Relaxed structures from a DFT study of the reaction Al-O-H* + Hf(NMe2)4 → Al-O-Hf(NMe2)3* + HNMe2 (next cycle's ligand exchange; following O-H* + AlMe3 → O-AlMe2* + CH4 and then O-AlMe2* + H2O → O-AlMe(OH)* + CH4 and then O-AlMe(OH)* + H2O → O-Al(OH)2* + CH4; the grafted Al is bonded to one O and one OH of the surface) on α-cristobalite SiO2(101) with 4.9 single silanols per nm²

They can include metastable forms and reference structures, such as a clean host or a free molecule. Learned potentials proposed many of the starting structures, and made any amorphous part.

A slab (AlC8H41HfN4O66Si32), relaxed in r2SCAN+rVV10 with the first 40 atoms held:
153
Lattice="12.8567 0 0 -2.0524 12.6918 0 0 0 27.5" pbc="T T F"
H 7.08 2.814 6
H 3.353 5.987 6
H -0.375 9.16 6
H 8.755 12.333 6
H 1.73 0.184 6.474
H 10.859 3.357 6.474
H 7.132 6.53 6.474
H 3.405 9.703 6.474
O 5.86 1.102 7.332
O 2.133 4.275 7.332
O 11.262 7.448 7.332
O 7.535 10.621 7.332
Si 6.589 2.542 7.355
Si 2.862 5.715 7.355
Si -0.866 8.888 7.355
Si 8.264 12.061 7.355
Si 2.254 0.294 7.843
O 9.266 0.518 7.774
Si 11.383 3.467 7.843
O 5.539 3.691 7.774
Si 7.656 6.64 7.843
O 1.812 6.864 7.774
Si 3.929 9.813 7.843
O 10.942 10.037 7.774
O 0 2.816 7.898
O 9.129 5.989 7.898
O 5.402 9.162 7.898
O 1.675 12.335 7.898
Si 5.232 0.017 8.345
O 2.383 1.84 8.29
Si 1.505 3.19 8.345
O 11.512 5.013 8.29
Si 10.634 6.363 8.345
O 7.785 8.186 8.29
Si 6.907 9.536 8.345
O 4.058 11.358 8.29
O 7.806 2.577 8.414
O 4.078 5.75 8.414
O 0.351 8.923 8.414
O 9.48 12.096 8.414
Si 9.105 1.721 8.847
Si 1.643 8.066 8.849
Si 10.777 11.239 8.847
O 10.409 2.674 8.864
Si 5.377 4.895 8.866
O 6.684 5.844 8.863
O 2.956 9.008 8.868
O -0.774 12.191 8.865
O 5.348 0.652 9.817
O 10.653 7.012 9.817
O 1.534 3.792 9.853
O 6.935 10.119 9.851
O 8.908 1.144 10.34
O 1.366 7.503 10.337
O 10.551 10.666 10.336
O 5.183 4.39 10.395
O 1.85 11.584 11.111
Si 4.67 0.311 11.231
O 0.073 2.118 11.246
O 9.229 5.312 11.223
Si 0.901 3.506 11.31
Si 10.004 6.734 11.261
O 5.574 8.414 11.344
Si 6.336 9.843 11.322
O 3.617 1.499 11.536
O 8.985 7.924 11.637
O -0.073 4.721 11.725
O 5.299 11.038 11.666
Si 11.101 10.841 11.845
Si 9.407 1.348 11.865
Si 5.641 4.529 11.948
O 3.367 7.011 11.941
Si 1.902 7.674 11.851
O -0.276 10.219 11.964
O 10.867 0.7 12.079
O 7.136 3.954 12.139
O 9.514 2.908 12.261
O 2.072 9.221 12.285
Si 1.257 10.621 12.285
O -1.635 12.402 12.262
O 5.789 0.312 12.4
Si 12.405 1.068 12.368
O 2.058 3.395 12.447
Si 8.692 4.294 12.372
O 11.188 6.739 12.354
Si 4.843 7.448 12.427
O 7.505 9.898 12.436
O 5.671 6.054 12.494
Si 3.416 2.567 12.73
O 8.359 0.574 12.815
O 4.629 3.62 12.839
Si -0.367 5.902 12.794
Si 8.837 9.046 12.803
O 10.098 10.059 12.836
Si 5.098 12.203 12.765
O 0.908 6.894 12.861
O 1.43 11.427 13.659
H 3.293 0.674 13.818
O 8.903 4.988 13.831
O 12.551 1.721 13.851
O 4.81 8.234 13.851
O 3.26 1.618 14.083
H 9.811 5.024 14.162
O -0.796 5.303 14.244
H 0.538 1.639 14.311
H 8.472 7.436 14.306
O 8.726 8.364 14.262
H 3.967 8.493 14.26
H 5.072 10.607 14.345
O 4.945 11.559 14.253
H 6.072 1.952 14.549
H -0.256 4.611 14.64
H -0.763 12.264 14.689
H 6.473 3.626 14.91
H 1.263 3.743 14.988
Al 1.939 11.183 15.307
C 6.254 2.652 15.367
O 2.637 9.603 15.465
H 2.871 4.105 15.6
H -1.163 10.787 15.56
H 3.857 12.582 15.553
C -0.811 11.82 15.682
H 7.173 2.34 15.894
C 1.868 3.803 15.912
O 2.942 12.537 15.857
N 5.119 2.726 16.256
H 2.814 9.225 16.326
N 0.508 11.872 16.334
H -1.566 12.354 16.267
H -0.2 2.207 16.486
H 1.449 4.608 16.535
Hf 3.616 1.387 16.633
N 1.9 2.539 16.613
H 5.353 4.782 16.691
C 0.618 2.251 17.222
C 5.282 3.812 17.207
H 0.015 10.2 17.561
H 0.637 1.291 17.742
C 0.397 11.225 17.656
H 6.196 3.697 17.811
H 4.434 3.86 17.895
H 0.342 3.019 17.961
H 1.369 11.196 18.154
H 5.898 0.602 18.26
H -0.288 11.773 18.313
N 3.905 1.173 18.63
C 5.209 0.742 19.095
H 2.06 1.812 19.397
H 3.099 12.481 19.647
C 3.02 1.428 19.74
H 5.655 1.481 19.776
H 2.832 0.516 20.331
H 3.448 2.171 20.43

A slab (AlC8H41HfN4O66Si32), relaxed in r2SCAN+rVV10 with the first 40 atoms held:
153
Lattice="12.8567 0 0 -2.0524 12.6918 0 0 0 27.5" pbc="T T F"
H 7.08 2.814 6
H 3.353 5.987 6
H -0.375 9.16 6
H 8.755 12.333 6
H 1.73 0.184 6.474
H 10.859 3.357 6.474
H 7.132 6.53 6.474
H 3.405 9.703 6.474
O 5.86 1.102 7.332
O 2.133 4.275 7.332
O 11.262 7.448 7.332
O 7.535 10.621 7.332
Si 6.589 2.542 7.355
Si 2.862 5.715 7.355
Si -0.866 8.888 7.355
Si 8.264 12.061 7.355
Si 2.254 0.294 7.843
O 9.266 0.518 7.774
Si 11.383 3.467 7.843
O 5.539 3.691 7.774
Si 7.656 6.64 7.843
O 1.812 6.864 7.774
Si 3.929 9.813 7.843
O 10.942 10.037 7.774
O 0 2.816 7.898
O 9.129 5.989 7.898
O 5.402 9.162 7.898
O 1.675 12.335 7.898
Si 5.232 0.017 8.345
O 2.383 1.84 8.29
Si 1.505 3.19 8.345
O 11.512 5.013 8.29
Si 10.634 6.363 8.345
O 7.785 8.186 8.29
Si 6.907 9.536 8.345
O 4.058 11.358 8.29
O 7.806 2.577 8.414
O 4.078 5.75 8.414
O 0.351 8.923 8.414
O 9.48 12.096 8.414
Si 1.643 8.06 8.841
Si 10.776 11.238 8.846
Si 9.11 1.721 8.852
O 10.408 2.679 8.863
Si 5.377 4.896 8.865
O 6.684 5.844 8.862
O 2.951 9.012 8.867
O -0.774 12.189 8.864
O 5.255 0.634 9.845
O 1.54 3.848 9.812
O 10.658 7.003 9.826
O 6.978 10.14 9.836
O 1.383 7.422 10.302
O 10.531 10.669 10.333
O 8.957 1.152 10.358
O 5.188 4.394 10.395
O 0.12 2.158 11.221
Si 4.623 0.394 11.317
Si 0.894 3.58 11.257
O 9.22 5.35 11.262
Si 10.011 6.763 11.279
O 5.52 8.477 11.266
Si 6.326 9.879 11.281
O 1.734 11.705 11.276
O -0.133 4.777 11.611
O 9.004 7.969 11.637
O 5.32 11.108 11.575
O 3.662 1.631 11.7
Si 1.919 7.654 11.803
Si 11.083 10.859 11.84
Si 9.441 1.375 11.889
Si 5.656 4.59 11.939
O 3.383 7.004 11.974
O -0.322 10.178 11.963
O 7.13 3.965 12.15
O 2.073 9.223 12.113
O 10.917 0.783 12.161
O -1.614 12.421 12.226
O 9.512 2.94 12.275
Si 1.206 10.58 12.318
O 5.806 0.326 12.429
Si 12.481 1.116 12.367
O 2.056 3.601 12.369
Si 8.68 4.318 12.393
O 5.753 6.138 12.41
O 11.183 6.763 12.395
Si 4.868 7.496 12.383
O 7.456 9.893 12.438
Si 5.121 12.215 12.73
O 8.39 0.58 12.825
Si 3.37 2.766 12.826
Si -0.358 5.901 12.752
O 0.909 6.916 12.843
Si 8.818 9.086 12.802
O 10.05 10.13 12.845
O 4.629 3.785 12.896
O -0.096 1.784 13.831
O 4.88 8.311 13.79
O 1.371 11.085 13.818
O 8.865 4.987 13.868
H 0.838 1.811 14.096
H 5.235 10.483 14.124
O 2.967 2.132 14.247
H 9.772 5.07 14.188
O -0.661 5.189 14.186
O 5.014 11.427 14.167
H -0.351 4.282 14.293
H 8.345 7.528 14.327
H 4.061 8.375 14.332
O 8.733 8.406 14.267
H 5.905 0.935 14.907
H 5.926 2.691 14.923
H 3.601 1.952 15.038
H 1.965 8.086 14.965
O 2.549 8.798 15.239
Al 1.942 10.427 15.297
H -0.651 11.935 15.292
C 5.856 1.802 15.56
H 3.966 11.651 15.588
H -1.166 10.304 15.737
C -0.685 11.216 16.112
O 3.127 11.511 16.066
H 6.732 1.801 16.222
H 4.396 3.909 16.183
H 1.645 1.785 16.334
N 4.592 1.805 16.31
N 0.676 10.94 16.606
C 4.432 3.118 16.944
H -1.306 11.624 16.914
Hf 3.949 0.079 17.349
H 0.32 1.189 17.345
C 1.306 1.673 17.366
H 3.513 3.157 17.528
H 5.274 3.348 17.611
H 0.062 9.137 17.561
H 1.159 2.685 17.774
C 0.596 10.068 17.791
H 1.594 9.794 18.143
N 2.267 0.925 18.156
H 3.775 10.611 18.546
H 0.06 10.566 18.609
N 3.014 12.517 19.004
C 3.829 11.364 19.333
H 4.885 11.645 19.447
C 1.802 0.784 19.522
H 0.829 0.272 19.566
H 4.602 1.753 19.708
C 5.217 0.89 19.978
H 6.261 1.226 20.045
H 1.669 1.764 20.004
H 2.512 0.208 20.117
H 3.508 10.9 20.277
H 4.91 0.564 20.982

A slab (AlC8H41HfN4O66Si32), relaxed in r2SCAN+rVV10 with the first 40 atoms held:
153
Lattice="12.8567 0 0 -2.0524 12.6918 0 0 0 27.5" pbc="T T F"
H 7.08 2.814 6
H 3.353 5.987 6
H -0.375 9.16 6
H 8.755 12.333 6
H 1.73 0.184 6.474
H 10.859 3.357 6.474
H 7.132 6.53 6.474
H 3.405 9.703 6.474
O 5.86 1.102 7.332
O 2.133 4.275 7.332
O 11.262 7.448 7.332
O 7.535 10.621 7.332
Si 6.589 2.542 7.355
Si 2.862 5.715 7.355
Si -0.866 8.888 7.355
Si 8.264 12.061 7.355
Si 2.254 0.294 7.843
O 9.266 0.518 7.774
Si 11.383 3.467 7.843
O 5.539 3.691 7.774
Si 7.656 6.64 7.843
O 1.812 6.864 7.774
Si 3.929 9.813 7.843
O 10.942 10.037 7.774
O 0 2.816 7.898
O 9.129 5.989 7.898
O 5.402 9.162 7.898
O 1.675 12.335 7.898
Si 5.232 0.017 8.345
O 2.383 1.84 8.29
Si 1.505 3.19 8.345
O 11.512 5.013 8.29
Si 10.634 6.363 8.345
O 7.785 8.186 8.29
Si 6.907 9.536 8.345
O 4.058 11.358 8.29
O 7.806 2.577 8.414
O 4.078 5.75 8.414
O 0.351 8.923 8.414
O 9.48 12.096 8.414
Si 9.101 1.721 8.839
O 10.409 2.669 8.867
Si 5.381 4.896 8.852
O 6.682 5.851 8.863
Si 1.645 8.064 8.854
O 2.956 9.01 8.867
Si 10.776 11.24 8.85
O -0.773 12.189 8.865
O 5.262 0.61 9.849
O 1.583 3.807 9.836
O 10.663 7.007 9.822
O 6.968 10.14 9.839
O 8.846 1.143 10.322
O 1.404 7.488 10.345
O 10.53 10.693 10.347
O 5.22 4.348 10.363
O 0.163 2.092 11.199
O 9.267 5.292 11.227
Si 4.66 0.332 11.326
Si 0.963 3.5 11.292
Si 10.038 6.718 11.274
O 5.558 8.448 11.277
Si 6.353 9.859 11.297
O 1.873 11.587 11.325
O -0.085 4.68 11.641
O 5.326 11.06 11.635
O 3.638 1.519 11.694
O 9.009 7.893 11.668
Si 9.436 1.319 11.811
O 10.898 0.65 11.881
Si 5.698 4.514 11.898
Si 1.924 7.639 11.87
O -0.292 10.19 11.921
Si 11.098 10.838 11.855
O 3.406 6.997 11.983
O 7.183 3.914 12.142
O 9.573 2.873 12.231
Si 12.405 1.066 12.28
O 2.044 9.171 12.341
O -1.652 12.389 12.328
O 5.87 0.363 12.417
O 2.092 3.464 12.443
Si 8.744 4.253 12.356
O 5.772 6.063 12.374
O 11.224 6.703 12.369
Si 4.912 7.432 12.353
O 7.504 9.868 12.427
Si 1.209 10.567 12.41
Si 5.152 12.211 12.748
O 8.446 0.548 12.826
O 4.686 3.683 12.831
Si -0.338 5.82 12.758
Si 8.842 9.034 12.811
O 10.093 10.053 12.844
Si 3.431 2.628 12.868
O 0.942 6.804 12.855
O 12.438 1.875 13.701
O 8.956 4.907 13.837
O 4.994 8.232 13.78
O 1.218 11.195 13.86
H 9.876 5 14.128
O -0.724 5.11 14.176
O 5.038 11.526 14.228
O 3.358 1.993 14.314
H -0.399 4.209 14.289
H 8.413 7.466 14.333
O 8.728 8.373 14.282
H 5.049 10.561 14.27
H 12.489 1.36 14.51
H 5.804 2.714 14.482
H 4.431 7.942 14.502
H 1.471 0.384 14.657
H 6.619 4.829 15.214
H 3.868 12.374 15.233
H 1.441 3.135 15.26
H 8.014 2.948 15.388
H 4.844 4.668 15.36
N 5.896 2.847 15.489
Al 1.726 11.43 15.488
H 7.35 1.316 15.62
H 1.914 4.815 15.551
O 3.021 12.637 15.628
C 1.276 0.08 15.682
C 5.804 4.304 15.723
H -1.361 11.841 15.667
C 7.233 2.365 15.885
C 1.701 3.85 16.042
H 0.669 0.846 16.191
H 1.676 9.175 16.18
Hf 3.966 1.736 16.287
O 2.166 9.985 16.309
N 0.499 12.595 16.386
H 0.819 4.012 16.681
N 2.839 3.384 16.816
H 5.872 4.492 16.795
H 7.341 2.468 16.964
H 3.305 5.36 17.382
H 6.447 0.311 17.642
C 3.144 4.369 17.836
H -0.411 11.257 17.766
C 0.22 12.154 17.767
N 4.736 1.415 18.197
H 1.75 0.245 18.328
H 1.149 11.919 18.284
H 4.046 4.105 18.387
C 5.916 0.638 18.533
H 2.324 4.484 18.56
H 3.593 12.427 19.103
H 6.613 1.211 19.164
H 3.092 2.236 19.236
C 4.047 1.75 19.431
H 3.843 0.843 20.021
H 4.646 2.414 20.073

A slab (AlC8H41HfN4O66Si32), relaxed in r2SCAN+rVV10 with the first 40 atoms held:
153
Lattice="12.8567 0 0 -2.0524 12.6918 0 0 0 27.5" pbc="T T F"
H 7.08 2.814 6
H 3.353 5.987 6
H -0.375 9.16 6
H 8.755 12.333 6
H 1.73 0.184 6.474
H 10.859 3.357 6.474
H 7.132 6.53 6.474
H 3.405 9.703 6.474
O 5.86 1.102 7.332
O 2.133 4.275 7.332
O 11.262 7.448 7.332
O 7.535 10.621 7.332
Si 6.589 2.542 7.355
Si 2.862 5.715 7.355
Si -0.866 8.888 7.355
Si 8.264 12.061 7.355
Si 2.254 0.294 7.843
O 9.266 0.518 7.774
Si 11.383 3.467 7.843
O 5.539 3.691 7.774
Si 7.656 6.64 7.843
O 1.812 6.864 7.774
Si 3.929 9.813 7.843
O 10.942 10.037 7.774
O 0 2.816 7.898
O 9.129 5.989 7.898
O 5.402 9.162 7.898
O 1.675 12.335 7.898
Si 5.232 0.017 8.345
O 2.383 1.84 8.29
Si 1.505 3.19 8.345
O 11.512 5.013 8.29
Si 10.634 6.363 8.345
O 7.785 8.186 8.29
Si 6.907 9.536 8.345
O 4.058 11.358 8.29
O 7.806 2.577 8.414
O 4.078 5.75 8.414
O 0.351 8.923 8.414
O 9.48 12.096 8.414
Si 10.775 11.237 8.847
Si 9.11 1.72 8.853
O 10.407 2.68 8.863
Si 5.378 4.892 8.853
O 6.68 5.848 8.863
Si 1.651 8.064 8.854
O 2.952 9.022 8.863
O -0.775 12.188 8.866
O 5.227 0.641 9.838
O 1.518 3.838 9.82
O 10.669 7.011 9.82
O 6.928 10.189 9.819
O 1.48 7.476 10.35
O 10.518 10.65 10.327
O 8.961 1.146 10.358
O 5.198 4.316 10.352
O 9.214 5.341 11.223
O 5.463 8.534 11.226
Si 4.584 0.43 11.307
O 0.12 2.156 11.27
Si 0.872 3.592 11.272
Si 9.993 6.76 11.256
Si 6.258 9.944 11.258
O 1.732 11.717 11.318
O -0.164 4.787 11.614
O 8.962 7.957 11.584
O 5.251 11.153 11.613
O 3.598 1.658 11.666
Si 11.058 10.825 11.841
Si 9.439 1.369 11.892
Si 5.682 4.542 11.883
Si 1.946 7.71 11.885
O -0.338 10.166 11.966
O 7.154 3.929 12.132
O 10.907 0.766 12.182
O 5.81 6.115 12.228
O 3.418 7.105 12.164
O 2.053 9.273 12.249
O -1.65 12.385 12.231
O 9.54 2.937 12.261
O 5.779 0.454 12.405
Si 12.472 1.094 12.395
O 2.039 3.651 12.384
Si 8.699 4.308 12.367
O 11.146 6.782 12.392
Si 4.969 7.484 12.365
O 7.423 9.955 12.382
Si 1.164 10.623 12.381
Si -0.382 5.928 12.745
Si 8.735 9.079 12.729
Si 5.051 12.289 12.749
O 8.374 0.594 12.829
Si 3.355 2.799 12.801
O 0.89 6.922 12.832
O 10.018 10.058 12.825
O 4.638 3.788 12.856
O 8.926 5.004 13.827
O 5.237 8.162 13.828
O -0.094 1.721 13.872
O 1.224 11.196 13.854
H 0.845 1.803 14.109
H 6.157 8.129 14.129
O 8.36 8.35 14.141
O 2.969 2.176 14.236
H 9.831 4.958 14.166
O -0.733 5.239 14.183
O 4.797 11.599 14.206
H 8.748 7.483 14.309
H 5.075 10.681 14.297
H -0.265 4.431 14.416
H 3.624 1.625 14.753
H 3.343 9.127 15.065
H -0.669 9.575 15.07
H 11.479 7.957 15.181
H 1.643 8.685 15.234
H 5.412 0.522 15.276
H 10.464 9.398 15.387
Al 1.594 11.703 15.438
O 4.499 0.517 15.572
C -1.407 8.972 15.61
C 2.528 9.014 15.786
O 0.136 11.762 16.449
H -0.647 12.303 16.352
H 2.804 8.229 16.496
N 2.252 10.276 16.502
H 4.3 10.81 16.773
N -1.143 8.952 17.036
H 10.784 7.088 17.368
C 3.397 10.623 17.365
H 0.566 6.907 17.507
H 9.736 8.493 17.629
C 10.765 8.123 17.743
Hf 0.415 9.981 17.805
H 3.184 11.534 17.931
H 3.603 9.812 18.069
H 2.152 6.584 18.235
C 1.152 7.007 18.423
H 3.085 0.131 18.71
H 11 8.092 18.809
N 1.219 8.394 18.843
H 0.685 6.377 19.197
N 0.039 11.116 19.444
C 0.498 12.481 19.6
H 1.713 0.484 19.764
H 3.032 8.141 19.92
C 2.001 8.507 20.058
H 2.053 9.546 20.39
H -0.962 9.606 20.501
H 1.176 12.583 20.461
C -0.665 10.651 20.619
H -1.572 11.243 20.811
H 1.564 7.911 20.874
H -0.036 10.717 21.519

A slab (AlH17O66Si32), relaxed in r2SCAN+rVV10 with the first 40 atoms held:
116
Lattice="12.8567 0 0 -2.0524 12.6918 0 0 0 27.5" pbc="T T F"
H 7.08 2.814 6
H 3.353 5.987 6
H -0.375 9.16 6
H 8.755 12.333 6
H 1.73 0.184 6.474
H 10.859 3.357 6.474
H 7.132 6.53 6.474
H 3.405 9.703 6.474
O 5.86 1.102 7.332
O 2.133 4.275 7.332
O 11.262 7.448 7.332
O 7.535 10.621 7.332
Si 6.589 2.542 7.355
Si 2.862 5.715 7.355
Si -0.866 8.888 7.355
Si 8.264 12.061 7.355
Si 2.254 0.294 7.843
O 9.266 0.518 7.774
Si 11.383 3.467 7.843
O 5.539 3.691 7.774
Si 7.656 6.64 7.843
O 1.812 6.864 7.774
Si 3.929 9.813 7.843
O 10.942 10.037 7.774
O 0 2.816 7.898
O 9.129 5.989 7.898
O 5.402 9.162 7.898
O 1.675 12.335 7.898
Si 5.232 0.017 8.345
O 2.383 1.84 8.29
Si 1.505 3.19 8.345
O 11.512 5.013 8.29
Si 10.634 6.363 8.345
O 7.785 8.186 8.29
Si 6.907 9.536 8.345
O 4.058 11.358 8.29
O 7.806 2.577 8.414
O 4.078 5.75 8.414
O 0.351 8.923 8.414
O 9.48 12.096 8.414
Si 9.107 1.72 8.854
O 10.407 2.676 8.865
Si 5.378 4.893 8.855
O 6.679 5.849 8.862
Si 1.649 8.063 8.85
O 2.952 9.02 8.863
Si 10.782 11.237 8.856
O -0.776 12.197 8.862
O 5.218 0.675 9.819
O 1.519 3.844 9.816
O 10.65 7.007 9.823
O 6.922 10.186 9.824
O 1.455 7.456 10.333
O 8.933 1.147 10.361
O 5.197 4.327 10.358
O 10.611 10.657 10.354
O 0.048 2.21 11.248
O 5.445 8.542 11.237
Si 4.519 0.472 11.258
Si 0.838 3.626 11.256
O 9.169 5.377 11.25
Si 9.97 6.787 11.263
Si 6.252 9.94 11.263
O 1.688 11.75 11.264
O 3.547 1.701 11.616
O -0.182 4.843 11.565
O 8.963 8.009 11.583
O 5.234 11.157 11.606
Si 9.408 1.385 11.894
Si 5.651 4.558 11.898
Si 1.921 7.712 11.863
Si 11.08 10.888 11.892
O 3.39 7.098 12.132
O 10.869 0.787 12.193
O 7.12 3.947 12.17
O 2.05 9.285 12.163
O -0.318 10.279 12.186
O -1.673 12.463 12.228
O 9.492 2.951 12.256
O 5.78 6.129 12.253
O 5.729 0.491 12.351
Si 12.43 1.155 12.392
O 1.988 3.673 12.385
Si 8.666 4.332 12.389
O 11.122 6.807 12.399
Si 4.93 7.494 12.373
O 7.402 9.974 12.399
Si 1.241 10.667 12.407
Si -0.403 5.948 12.731
Si 8.738 9.12 12.743
Si 4.997 12.339 12.664
O 8.337 0.589 12.836
Si 3.304 2.813 12.787
O 4.589 3.802 12.848
O 0.861 6.953 12.826
O 9.999 10.126 12.832
O 5.145 8.191 13.831
O 1.612 11.255 13.836
O -0.152 1.818 13.853
O 8.917 5.001 13.854
O -0.744 5.209 14.143
O 4.563 11.616 14.123
H 0.77 1.796 14.158
O 2.928 2.144 14.198
H 9.83 4.968 14.171
H 6.035 8.124 14.2
O 8.395 8.392 14.157
H -0.33 4.356 14.312
H 8.793 7.532 14.329
H 5.01 10.801 14.402
H 3.589 1.58 14.69
Al 2.826 11.654 14.985
O 4.669 0.624 15.417
H 5.076 0.995 16.199
O 3.272 10.541 16.193
H 2.802 9.738 16.403

A slab (AlC6H34HfN3O66Si32), relaxed in r2SCAN+rVV10 with the first 40 atoms held:
143
Lattice="12.8567 0 0 -2.0524 12.6918 0 0 0 27.5" pbc="T T F"
H 7.08 2.814 6
H 3.353 5.987 6
H -0.375 9.16 6
H 8.755 12.333 6
H 1.73 0.184 6.474
H 10.859 3.357 6.474
H 7.132 6.53 6.474
H 3.405 9.703 6.474
O 5.86 1.102 7.332
O 2.133 4.275 7.332
O 11.262 7.448 7.332
O 7.535 10.621 7.332
Si 6.589 2.542 7.355
Si 2.862 5.715 7.355
Si -0.866 8.888 7.355
Si 8.264 12.061 7.355
Si 2.254 0.294 7.843
O 9.266 0.518 7.774
Si 11.383 3.467 7.843
O 5.539 3.691 7.774
Si 7.656 6.64 7.843
O 1.812 6.864 7.774
Si 3.929 9.813 7.843
O 10.942 10.037 7.774
O 0 2.816 7.898
O 9.129 5.989 7.898
O 5.402 9.162 7.898
O 1.675 12.335 7.898
Si 5.232 0.017 8.345
O 2.383 1.84 8.29
Si 1.505 3.19 8.345
O 11.512 5.013 8.29
Si 10.634 6.363 8.345
O 7.785 8.186 8.29
Si 6.907 9.536 8.345
O 4.058 11.358 8.29
O 7.806 2.577 8.414
O 4.078 5.75 8.414
O 0.351 8.923 8.414
O 9.48 12.096 8.414
Si 1.643 8.063 8.845
Si 9.105 1.718 8.859
O 10.408 2.672 8.866
Si 5.377 4.897 8.86
O 6.685 5.845 8.862
O 2.953 9.013 8.866
Si 10.783 11.238 8.854
O -0.776 12.197 8.862
O 5.231 0.671 9.821
O 1.543 3.826 9.823
O 10.648 6.993 9.83
O 6.976 10.154 9.832
O 1.374 7.46 10.315
O 8.917 1.154 10.37
O 5.181 4.389 10.382
O 10.613 10.664 10.354
O 0.073 2.15 11.216
O 5.524 8.456 11.222
O 1.751 11.664 11.212
Si 4.557 0.401 11.26
Si 0.865 3.563 11.256
O 9.243 5.306 11.269
Si 10.005 6.738 11.283
Si 6.322 9.856 11.269
O -0.167 4.763 11.579
O 8.981 7.933 11.64
O 5.278 11.064 11.569
O 3.568 1.602 11.664
Si 1.914 7.65 11.824
Si 9.391 1.339 11.912
Si 5.635 4.579 11.929
O 3.385 7.005 11.939
Si -1.757 10.871 11.888
O 7.113 3.97 12.143
O -0.291 10.256 12.144
O 10.871 0.76 12.162
O 2.058 9.209 12.199
O 5.771 0.391 12.347
O 9.443 2.891 12.341
O -1.656 12.439 12.262
Si 12.429 1.125 12.374
O 2.005 3.579 12.399
Si 8.66 4.304 12.409
O 5.723 6.121 12.42
O 11.178 6.757 12.398
Si 4.866 7.502 12.367
O 7.448 9.887 12.424
Si 1.27 10.616 12.372
Si -0.369 5.875 12.738
Si 5.027 12.215 12.651
O 8.355 0.482 12.844
Si 3.332 2.741 12.806
O 4.606 3.739 12.847
O 0.91 6.863 12.826
Si 8.804 9.064 12.796
O 10.037 10.105 12.83
O 4.873 8.365 13.733
O -0.182 1.83 13.826
O 1.635 11.249 13.786
O 8.848 5.003 13.87
H 4.859 10.423 14.055
O 4.588 11.371 14.054
H 0.724 1.773 14.166
O 2.99 2.104 14.245
H -0.4 4.211 14.233
O -0.683 5.131 14.155
H 9.755 5.069 14.195
H 8.386 7.476 14.299
O 8.696 8.386 14.259
H 4.044 5.485 14.632
H 4.418 7.936 14.59
H 3.665 1.534 14.697
H 2.403 6.103 14.905
H -0.628 8.036 14.893
Al 2.885 11.561 14.927
H 0.252 9.555 15.109
O 4.835 0.537 15.371
C 3.375 5.941 15.373
C -0.204 8.718 15.641
H 5.941 6.576 15.72
N 3.923 7.209 15.865
H 5.307 0.902 16.118
O 3.059 10.364 16.133
H 3.252 5.208 16.182
H -1.044 9.109 16.232
H -0.222 6.184 16.491
C 5.245 6.992 16.461
N 0.77 8.046 16.484
H 5.666 7.936 16.816
Hf 2.675 8.622 16.828
C 0.173 6.928 17.193
H 5.204 6.296 17.309
H 0.907 6.427 17.831
H -0.654 7.256 17.839
H 2.956 6.414 18.811
N 3.176 8.507 18.789
H 3.575 10.544 19.087
C 3.177 7.242 19.494
C 3.558 9.608 19.649
H 4.159 7.034 19.941
H 4.559 9.454 20.077
H 2.431 7.213 20.302
H 2.859 9.732 20.489
